Relaxed structures: Fm-3m LaS(100) on Fm-3m Co2MnSi(110)

4 cells of LaS(100) on 3 of Co2MnSi(110), with [011] along [1-10]; the film is strained by +0.8% and −5.0% in the plane and +0.7% along its normal. The learned potential PET-MAD placed the film on the substrate, for up to three pairs of terminations. DFT then relaxed up to 6 Å on each side of the interface, with the rest of the substrate held and the rest of the film rigid, and the same atoms of each slab alone.

The interface (36 Co, 16 La, 18 Mn, 16 S and 18 Si atoms), relaxed in r2SCAN+rVV10:
104
Lattice="3.9407 0 0 0 16.719 0 0 0 35.84" pbc="T T F"
Si 1.97 0 6.931
Co 0 1.393 6.931
Mn 1.97 2.787 6.931
Co 0 4.18 6.931
Si 1.97 5.573 6.931
Co 0 6.966 6.931
Mn 1.97 8.36 6.931
Co 0 9.753 6.931
Si 1.97 11.146 6.931
Co 0 12.539 6.931
Mn 1.97 13.932 6.931
Co 0 15.326 6.931
Mn 0 0 8.901
Co 1.97 1.393 8.901
Si 0 2.787 8.901
Co 1.97 4.18 8.901
Mn 0 5.573 8.901
Co 1.97 6.966 8.901
Si 0 8.36 8.901
Co 1.97 9.753 8.901
Mn 0 11.146 8.901
Co 1.97 12.539 8.901
Si 0 13.932 8.901
Co 1.97 15.326 8.901
Si 1.97 0 10.872
Co 0 1.393 10.872
Mn 1.97 2.787 10.872
Co 0 4.18 10.872
Si 1.97 5.573 10.872
Co 0 6.966 10.872
Mn 1.97 8.36 10.872
Co 0 9.753 10.872
Si 1.97 11.146 10.872
Co 0 12.539 10.872
Mn 1.97 13.932 10.872
Co 0 15.326 10.872
Mn 0.006 0 12.839
Co 1.977 1.385 12.842
Co 1.976 4.182 12.838
Mn 0.006 5.571 12.838
Co 1.976 6.955 12.835
Si 0.003 8.359 12.839
Co 1.976 9.763 12.833
Mn 0.006 11.148 12.835
Co 1.976 12.537 12.835
Si 0.004 13.941 12.848
Co 1.977 15.334 12.842
Si 0.004 2.779 12.851
Co 3.938 1.36 14.819
Mn 1.967 2.788 14.769
Co 3.937 4.193 14.804
Co 3.937 6.955 14.806
Mn 1.967 8.361 14.752
Co 3.937 9.765 14.802
Co 3.937 12.527 14.8
Mn 1.967 13.929 14.765
Co 3.938 15.357 14.825
Si 1.967 5.572 14.857
Si 1.967 11.148 14.856
Si 1.967 16.717 14.864
Co 1.968 1.481 16.733
Si 3.94 2.748 16.698
Co 1.969 4.087 16.745
Si 3.939 13.967 16.707
Co 1.97 7.091 16.775
Si 3.94 8.361 16.759
Co 1.97 9.636 16.776
Mn 3.94 11.149 16.839
Co 1.969 12.642 16.754
Co 1.968 15.212 16.755
Mn 0 5.576 16.861
Mn 3.94 0.002 17.057
La 1.967 2.208 19.41
La 1.968 6.425 19.484
La 1.968 10.536 19.474
La 1.967 14.757 19.46
S 3.937 0.128 20.077
S 3.937 4.327 20.123
S 3.938 12.641 20.113
S 3.938 8.478 20.181
S 1.967 2.209 22.835
S 1.967 14.753 22.833
S 1.967 6.391 22.858
S 1.967 10.572 22.857
La 3.937 0.123 22.968
La 3.937 4.3 22.972
La 3.937 8.482 23.009
La 3.937 12.661 22.971
S 3.936 0.122 25.888
La 1.967 2.212 25.891
S 3.936 4.302 25.888
La 1.967 6.391 25.891
S 3.936 8.482 25.888
La 1.967 10.571 25.891
S 3.936 12.662 25.888
La 1.967 14.751 25.891
La 3.937 0.123 28.717
La 3.937 4.303 28.717
La 3.937 8.483 28.717
La 3.937 12.663 28.717
S 1.968 2.213 28.974
S 1.968 6.393 28.974
S 1.968 10.573 28.974
S 1.968 14.752 28.974

The strained slab of Fm-3m LaS(100) alone (16 La and 16 S atoms), relaxed in r2SCAN+rVV10:
32
Lattice="3.9407 0 0 0 16.719 0 0 0 22.4" pbc="T T F"
S 0.002 0.115 6.662
S 0.002 4.295 6.661
S 0.002 8.475 6.661
S 0.002 12.654 6.662
La 1.973 2.205 6.927
La 1.973 6.385 6.927
La 1.973 10.564 6.927
La 1.973 14.744 6.927
La 0.002 0.114 9.698
La 0.002 4.294 9.698
La 0.002 8.473 9.698
La 0.002 12.653 9.698
S 1.973 2.204 9.759
S 1.973 6.383 9.759
S 1.973 10.563 9.759
S 1.973 14.743 9.759
S 0.002 0.112 12.663
La 1.974 2.202 12.667
S 0.002 4.292 12.663
La 1.974 6.381 12.667
S 0.002 8.472 12.663
La 1.974 10.561 12.667
S 0.002 12.652 12.663
La 1.974 14.741 12.667
La 0.003 0.113 15.492
La 0.003 4.293 15.492
La 0.003 8.473 15.492
La 0.003 12.653 15.492
S 1.975 2.203 15.749
S 1.975 6.383 15.749
S 1.975 10.563 15.749
S 1.975 14.742 15.749
